Relaxed structures from a DFT study of tricarbonyl(2,3-dimethylbutadiene)ruthenium adsorbed on bare RuO2(110)

They can include metastable forms and reference structures, such as a clean host or a free molecule. Learned potentials proposed many of the starting structures, and made any amorphous part.

A slab (C9H10O75Ru37, net moment 8.6 μB), relaxed in r2SCAN+rVV10 with the first 36 atoms held:
131
Lattice="11.253 0 0 -4.1649 10.4539 0 0 0 30" pbc="T T F"
O 0 0 5
O 8.683 1.742 5
O 6.114 3.484 5
O 3.544 5.227 5
O 0.975 6.969 5
O -1.594 8.711 5
O 2.367 0.725 6.229
Ru 4.341 0.871 6.229
Ru 9.967 0.871 6.229
O 6.316 1.017 6.229
O -0.202 2.467 6.229
Ru 1.772 2.613 6.229
Ru 7.398 2.613 6.229
O 3.747 2.759 6.229
O 8.481 4.21 6.229
Ru -0.797 4.356 6.229
Ru 4.829 4.356 6.229
O 1.177 4.501 6.229
O 5.911 5.952 6.229
Ru 2.26 6.098 6.229
Ru 7.886 6.098 6.229
O -1.392 6.244 6.229
O 3.342 7.694 6.229
Ru -0.31 7.84 6.229
Ru 5.316 7.84 6.229
O 7.29 7.986 6.229
O 0.773 9.436 6.229
Ru -2.879 9.582 6.229
Ru 2.747 9.582 6.229
O 4.721 9.728 6.229
O 0 0 7.457
O 8.683 1.742 7.457
O 6.114 3.484 7.457
O 3.544 5.227 7.457
O 0.975 6.969 7.457
O -1.594 8.711 7.457
O 4.326 0.856 8.103
O 1.76 2.602 8.101
O -0.804 4.34 8.101
O 7.878 6.077 8.103
O 5.304 7.818 8.104
O 2.732 9.563 8.104
Ru 3.046 1.735 9.325
Ru 0.478 3.47 9.331
Ru 9.169 5.213 9.325
Ru 6.588 6.959 9.329
Ru 4.023 8.698 9.334
O 5.104 10.293 9.338
Ru 1.458 10.437 9.329
O 1.963 0.134 9.4
O 6.702 1.581 9.351
Ru 8.675 1.723 9.41
O -0.604 1.874 9.389
O 4.13 3.325 9.367
Ru 6.103 3.466 9.408
O 8.082 3.615 9.4
O 1.559 5.064 9.368
Ru 3.529 5.212 9.413
O 5.509 5.358 9.409
O -1.008 6.809 9.368
Ru 0.967 6.949 9.413
O 2.941 7.103 9.401
O 7.672 8.553 9.351
Ru -1.607 8.694 9.409
O 0.37 8.842 9.409
Ru 7.074 10.438 9.41
O 4.338 0.883 10.554
O 1.766 2.612 10.581
O -0.795 4.349 10.582
O 7.899 6.099 10.555
O 5.339 7.87 10.572
O 2.766 9.614 10.571
O 8.656 1.653 11.339
O 6.094 3.371 11.346
O -1.692 8.649 11.348
O 7.017 10.394 11.339
O 3.488 5.147 11.352
O 0.922 6.887 11.353
Ru 4.285 0.843 12.403
Ru 1.729 2.569 12.433
Ru -0.822 4.299 12.433
O 5.929 5.863 12.421
Ru 7.881 6.034 12.404
O 3.292 7.621 12.373
O 0.683 9.42 12.42
Ru 2.228 6.052 12.528
Ru 5.27 7.738 12.455
Ru 2.67 9.503 12.453
O 2.319 0.708 12.603
O -0.232 2.423 12.615
O 8.484 4.159 12.604
Ru 4.876 4.284 12.585
Ru -0.391 7.857 12.587
Ru 9.909 0.782 12.677
O 6.246 0.926 12.661
Ru 7.39 2.519 12.684
O 3.702 2.729 12.685
O 1.145 4.454 12.737
O -1.403 6.191 12.687
O 7.233 7.886 12.664
Ru -2.963 9.538 12.684
O 4.643 9.612 12.674
O 8.66 1.659 13.831
O 6.17 3.427 13.768
O -1.667 8.742 13.769
O 7.02 10.4 13.832
O 3.713 5.322 14.047
O 1.012 7.17 14.051
O 4.922 7.21 14.477
O 2.314 8.995 14.472
C 4.013 6.365 14.753
C 1.873 7.837 14.753
H 5.797 9.191 16.045
H 4.03 10.433 15.988
Ru 3.092 7.31 16.204
C 2.104 5.907 16.81
H 6.742 0.45 16.864
H 6.655 7.936 16.934
C 5.923 8.736 17.027
C 3.558 10.446 16.97
O 1.479 5.019 17.195
H 8.337 0.635 17.61
C 4.644 8.218 17.624
C 3.447 9.087 17.604
H 6.337 9.504 17.687
H 1.352 9.246 17.916
H 5.432 6.278 17.979
C 4.572 6.924 18.093
C 2.23 8.63 18.06
H 3.806 6.585 18.776
H 2.13 7.808 18.755

A slab (C9H10O75Ru37, net moment 8.9 μB), relaxed in r2SCAN+rVV10 with the first 36 atoms held:
131
Lattice="11.253 0 0 -4.1649 10.4539 0 0 0 30" pbc="T T F"
O 0 0 5
O 8.683 1.742 5
O 6.114 3.484 5
O 3.544 5.227 5
O 0.975 6.969 5
O -1.594 8.711 5
O 2.367 0.725 6.229
Ru 4.341 0.871 6.229
Ru 9.967 0.871 6.229
O 6.316 1.017 6.229
O -0.202 2.467 6.229
Ru 1.772 2.613 6.229
Ru 7.398 2.613 6.229
O 3.747 2.759 6.229
O 8.481 4.21 6.229
Ru -0.797 4.356 6.229
Ru 4.829 4.356 6.229
O 1.177 4.501 6.229
O 5.911 5.952 6.229
Ru 2.26 6.098 6.229
Ru 7.886 6.098 6.229
O -1.392 6.244 6.229
O 3.342 7.694 6.229
Ru -0.31 7.84 6.229
Ru 5.316 7.84 6.229
O 7.29 7.986 6.229
O 0.773 9.436 6.229
Ru -2.879 9.582 6.229
Ru 2.747 9.582 6.229
O 4.721 9.728 6.229
O 0 0 7.457
O 8.683 1.742 7.457
O 6.114 3.484 7.457
O 3.544 5.227 7.457
O 0.975 6.969 7.457
O -1.594 8.711 7.457
O 4.344 0.864 8.102
O 1.768 2.612 8.097
O -0.801 4.36 8.099
O 7.882 6.095 8.103
O 5.312 7.834 8.108
O 2.747 9.575 8.107
Ru 3.054 1.744 9.316
Ru 0.484 3.481 9.322
Ru 9.166 5.224 9.323
Ru 6.598 6.969 9.332
Ru 4.025 8.709 9.344
Ru 1.472 10.444 9.333
O 1.972 0.143 9.381
O 6.708 1.595 9.376
Ru 8.681 1.738 9.412
O -0.599 1.887 9.368
O 4.138 3.337 9.377
Ru 6.111 3.483 9.415
O 8.086 3.626 9.381
O 1.568 5.075 9.381
Ru 3.541 5.223 9.417
O 5.516 5.37 9.395
O -1.001 6.819 9.386
Ru 0.976 6.961 9.416
O 2.948 7.112 9.392
O 7.681 8.564 9.373
Ru -1.595 8.707 9.41
O 0.381 8.852 9.392
O 5.111 10.303 9.364
Ru 7.083 10.452 9.407
O 4.345 0.884 10.539
O 1.76 2.605 10.553
O -0.806 4.349 10.559
O 7.884 6.089 10.572
O 5.318 7.835 10.573
O 2.773 9.614 10.598
O 11.222 0.003 11.331
O 8.68 1.721 11.34
O -1.635 8.701 11.346
O 6.135 3.462 11.364
O 3.533 5.19 11.354
O 0.982 6.96 11.351
Ru 4.33 0.866 12.386
Ru 1.764 2.619 12.408
Ru -0.825 4.349 12.408
Ru 7.896 6.09 12.427
Ru 5.338 7.837 12.433
O 0.722 9.449 12.446
Ru 2.263 6.067 12.539
O 3.369 7.638 12.474
Ru 2.703 9.525 12.494
O 2.369 0.759 12.605
O 6.282 0.955 12.649
O -0.204 2.488 12.614
O 3.754 2.748 12.555
Ru 4.878 4.309 12.618
O 1.134 4.517 12.555
O 5.924 5.943 12.633
Ru -0.342 7.889 12.593
O 7.298 7.963 12.566
O 4.683 9.685 12.623
Ru 9.949 0.85 12.669
Ru 7.407 2.56 12.693
O 8.488 4.207 12.654
O -1.383 6.235 12.665
Ru -2.909 9.601 12.666
O 11.243 0.022 13.805
O 8.687 1.701 13.823
O 6.152 3.419 13.794
O -1.636 8.775 13.755
O 1.086 7.128 13.995
O 3.442 5.069 14.095
H 1.968 3.585 14.343
O 2.319 8.938 14.521
C 2.062 7.72 14.687
O 5.714 8.071 14.773
C 2.809 4.04 14.895
H 3.549 3.261 15.093
C 4.8 7.546 15.256
H 0.228 4.927 15.485
Ru 3.369 6.522 15.829
H 4.97 4.372 16.066
C 2.23 4.63 16.167
C 0.747 4.478 16.337
H 0.459 3.421 16.382
C 4.526 4.883 16.915
C 3.16 4.755 17.239
H 0.374 4.964 17.238
C 3.028 7.67 17.225
H 5.218 5.136 17.708
O 2.81 8.396 18.087
C 2.7 4.959 18.654
H 1.79 5.554 18.724
H 2.485 3.981 19.094
H 3.475 5.433 19.254

A slab (C9H10O75Ru37, net moment 5.3 μB), relaxed in rev-vdW-DF2 with the first 36 atoms held:
131
Lattice="11.316 0 0 -4.1882 10.5124 0 0 0 30.168" pbc="T T F"
O 0 0 5.028
O 8.732 1.752 5.028
O 6.148 3.503 5.028
O 3.564 5.256 5.028
O 0.981 7.008 5.028
O -1.603 8.76 5.028
O 2.38 0.729 6.264
Ru 4.365 0.876 6.264
Ru 10.023 0.876 6.264
O 6.351 1.023 6.264
O -0.203 2.481 6.264
Ru 1.782 2.628 6.264
Ru 7.439 2.628 6.264
O 3.768 2.775 6.264
O 8.528 4.234 6.264
Ru -0.802 4.38 6.264
Ru 4.856 4.38 6.264
O 1.184 4.526 6.264
O 5.944 5.985 6.264
Ru 2.273 6.132 6.264
Ru 7.93 6.132 6.264
O -1.4 6.279 6.264
O 3.361 7.737 6.264
Ru -0.312 7.884 6.264
Ru 5.346 7.884 6.264
O 7.331 8.031 6.264
O 0.777 9.489 6.264
Ru -2.895 9.636 6.264
Ru 2.762 9.636 6.264
O 4.747 9.783 6.264
O 0 0 7.499
O 8.732 1.752 7.499
O 6.148 3.503 7.499
O 3.564 5.256 7.499
O 0.981 7.008 7.499
O -1.603 8.76 7.499
O 4.348 0.857 8.16
O 1.766 2.611 8.159
O -0.811 4.359 8.159
O 7.92 6.109 8.16
O 5.332 7.861 8.162
O 2.746 9.615 8.162
O 6.74 1.595 9.399
Ru 3.059 1.741 9.375
O 4.151 3.349 9.409
Ru 0.479 3.487 9.383
Ru 6.133 3.484 9.45
O 1.57 5.097 9.414
Ru 9.218 5.238 9.375
O -1.008 6.848 9.409
Ru 6.624 6.998 9.375
O 7.72 8.604 9.399
Ru 4.045 8.747 9.38
O 5.136 10.356 9.393
Ru 1.466 10.495 9.375
O 1.968 0.12 9.456
Ru 8.721 1.731 9.454
O -0.616 1.873 9.452
O 8.116 3.624 9.456
Ru 3.548 5.239 9.454
O 5.531 5.382 9.458
Ru 0.971 6.987 9.454
O 2.952 7.134 9.454
Ru -1.616 8.739 9.45
O 0.369 8.882 9.458
Ru 7.113 10.494 9.453
O 4.36 0.882 10.588
O 1.77 2.621 10.618
O -0.804 4.366 10.618
O 7.939 6.128 10.589
O 5.361 7.907 10.608
O 2.778 9.659 10.608
O 8.681 1.652 11.387
O 6.101 3.379 11.392
O 3.501 5.159 11.404
O 0.913 6.913 11.405
O -1.703 8.67 11.392
O 7.054 10.427 11.387
O 3.296 7.642 12.419
O 0.688 9.446 12.45
Ru 4.295 0.813 12.461
Ru 1.718 2.555 12.496
Ru -0.846 4.293 12.496
O 5.937 5.887 12.451
Ru 7.898 6.042 12.462
Ru 5.277 7.756 12.511
Ru 2.669 9.524 12.51
O 2.33 0.679 12.595
O -0.25 2.413 12.618
O 8.501 4.168 12.595
Ru 4.868 4.293 12.644
Ru 2.222 6.058 12.587
Ru -0.397 7.863 12.644
Ru 9.946 0.759 12.704
O 6.258 0.905 12.686
Ru 7.394 2.52 12.697
O 3.692 2.708 12.704
O 1.131 4.45 12.713
O -1.434 6.184 12.705
O 7.257 7.9 12.686
Ru -2.979 9.554 12.697
O 4.649 9.638 12.705
O 8.681 1.668 13.816
O 6.151 3.458 13.783
O -1.648 8.745 13.782
O 7.07 10.434 13.817
O 3.709 5.311 14.136
O 0.98 7.163 14.136
O 4.927 7.222 14.537
O 2.302 9.003 14.535
C 4.015 6.372 14.827
C 1.852 7.841 14.826
H 5.742 9.286 16.117
H 3.95 10.507 16.1
Ru 3.082 7.324 16.285
C 2.109 5.895 16.888
H 6.638 0.386 16.961
H 6.644 8.038 16.999
C 5.885 8.823 17.102
C 3.457 10.48 17.081
O 1.494 4.99 17.271
C 4.617 8.266 17.7
C 3.393 9.101 17.691
H 8.217 0.632 17.75
H 6.286 9.602 17.772
H 5.46 6.331 18.037
H 1.281 9.187 18.008
C 2.186 8.596 18.147
C 4.579 6.96 18.163
H 3.831 6.598 18.865
H 2.114 7.774 18.857

A slab (C9H10O75Ru37, net moment 7 μB), relaxed in vdW-DF2 with the first 36 atoms held:
131
Lattice="11.6063 0 0 -4.2956 10.7821 0 0 0 30.942" pbc="T T F"
O 0 0 5.157
O 8.956 1.797 5.157
O 6.306 3.593 5.157
O 3.655 5.391 5.157
O 1.006 7.188 5.157
O -1.644 8.985 5.157
O 2.441 0.748 6.425
Ru 4.477 0.898 6.425
Ru 10.28 0.898 6.425
O 6.514 1.049 6.425
O -0.208 2.545 6.425
Ru 1.828 2.695 6.425
Ru 7.63 2.695 6.425
O 3.865 2.846 6.425
O 8.747 4.342 6.425
Ru -0.822 4.493 6.425
Ru 4.981 4.493 6.425
O 1.214 4.642 6.425
O 6.097 6.139 6.425
Ru 2.331 6.29 6.425
Ru 8.134 6.29 6.425
O -1.436 6.44 6.425
O 3.447 7.936 6.425
Ru -0.32 8.086 6.425
Ru 5.483 8.086 6.425
O 7.519 8.237 6.425
O 0.797 9.732 6.425
Ru -2.969 9.883 6.425
Ru 2.833 9.883 6.425
O 4.869 10.034 6.425
O 0 0 7.691
O 8.956 1.797 7.691
O 6.306 3.593 7.691
O 3.655 5.391 7.691
O 1.006 7.188 7.691
O -1.644 8.985 7.691
O 4.464 0.884 8.37
O 1.816 2.684 8.371
O -0.828 4.476 8.37
O 8.126 6.271 8.37
O 5.473 8.067 8.373
O 2.82 9.866 8.373
O 6.916 1.636 9.646
Ru 3.143 1.791 9.62
Ru 0.495 3.581 9.631
Ru 9.458 5.378 9.62
Ru 6.797 7.182 9.622
O 7.918 8.827 9.647
Ru 4.152 8.975 9.63
O 5.269 10.623 9.643
Ru 1.507 10.768 9.622
O 2.023 0.134 9.693
Ru 8.949 1.78 9.698
O -0.625 1.929 9.69
O 4.261 3.436 9.655
Ru 6.296 3.577 9.692
O 8.333 3.725 9.692
O 1.613 5.23 9.663
Ru 3.644 5.377 9.694
O 5.68 5.526 9.696
O -1.033 7.026 9.656
Ru 0.998 7.171 9.694
O 3.033 7.324 9.693
Ru -1.656 8.969 9.692
O 0.383 9.118 9.696
Ru 7.299 10.768 9.698
O 4.474 0.911 10.872
O 1.821 2.695 10.905
O -0.819 4.485 10.905
O 8.148 6.29 10.872
O 5.502 8.112 10.895
O 2.851 9.91 10.895
O 8.921 1.714 11.678
O 6.279 3.484 11.678
O 3.609 5.308 11.696
O 0.947 7.114 11.697
O -1.734 8.917 11.68
O 7.249 10.717 11.679
Ru 4.423 0.859 12.787
Ru 1.785 2.646 12.828
Ru -0.85 4.433 12.828
O 6.107 6.052 12.792
Ru 8.12 6.222 12.788
O 3.392 7.853 12.755
Ru 5.43 7.976 12.842
O 0.714 9.71 12.793
Ru 2.752 9.793 12.842
Ru 2.294 6.234 12.886
O 2.409 0.728 12.952
Ru 10.22 0.806 13.044
O 6.434 0.949 13.022
O -0.234 2.506 12.978
Ru 7.607 2.606 13.042
O 3.812 2.808 13.035
O 8.742 4.303 12.952
Ru 5.026 4.419 12.978
O 1.182 4.594 13.043
O -1.45 6.376 13.037
Ru -0.401 8.101 12.98
O 7.458 8.124 13.023
Ru -3.042 9.827 13.042
O 4.784 9.905 13.043
O 6.333 3.549 14.143
O -1.695 8.992 14.144
O 8.917 1.722 14.185
O 7.258 10.716 14.186
O 3.833 5.493 14.524
O 1.044 7.395 14.529
O 5.068 7.403 14.933
O 2.361 9.25 14.933
C 4.146 6.553 15.218
C 1.916 8.079 15.221
H 5.933 9.483 16.494
H 4.096 10.755 16.474
Ru 3.181 7.526 16.69
C 2.189 6.093 17.339
H 6.993 0.464 17.427
H 6.855 8.317 17.442
C 7.98 0.007 17.483
C 6.096 9.095 17.5
O 1.565 5.193 17.729
H 8.628 0.662 18.074
H 6.494 9.918 18.103
C 4.829 8.56 18.156
C 3.605 9.423 18.153
H 5.708 6.676 18.618
H 1.536 9.623 18.616
C 4.829 7.3 18.708
C 2.418 9.005 18.709
H 4.058 6.938 19.369
H 2.337 8.16 19.376
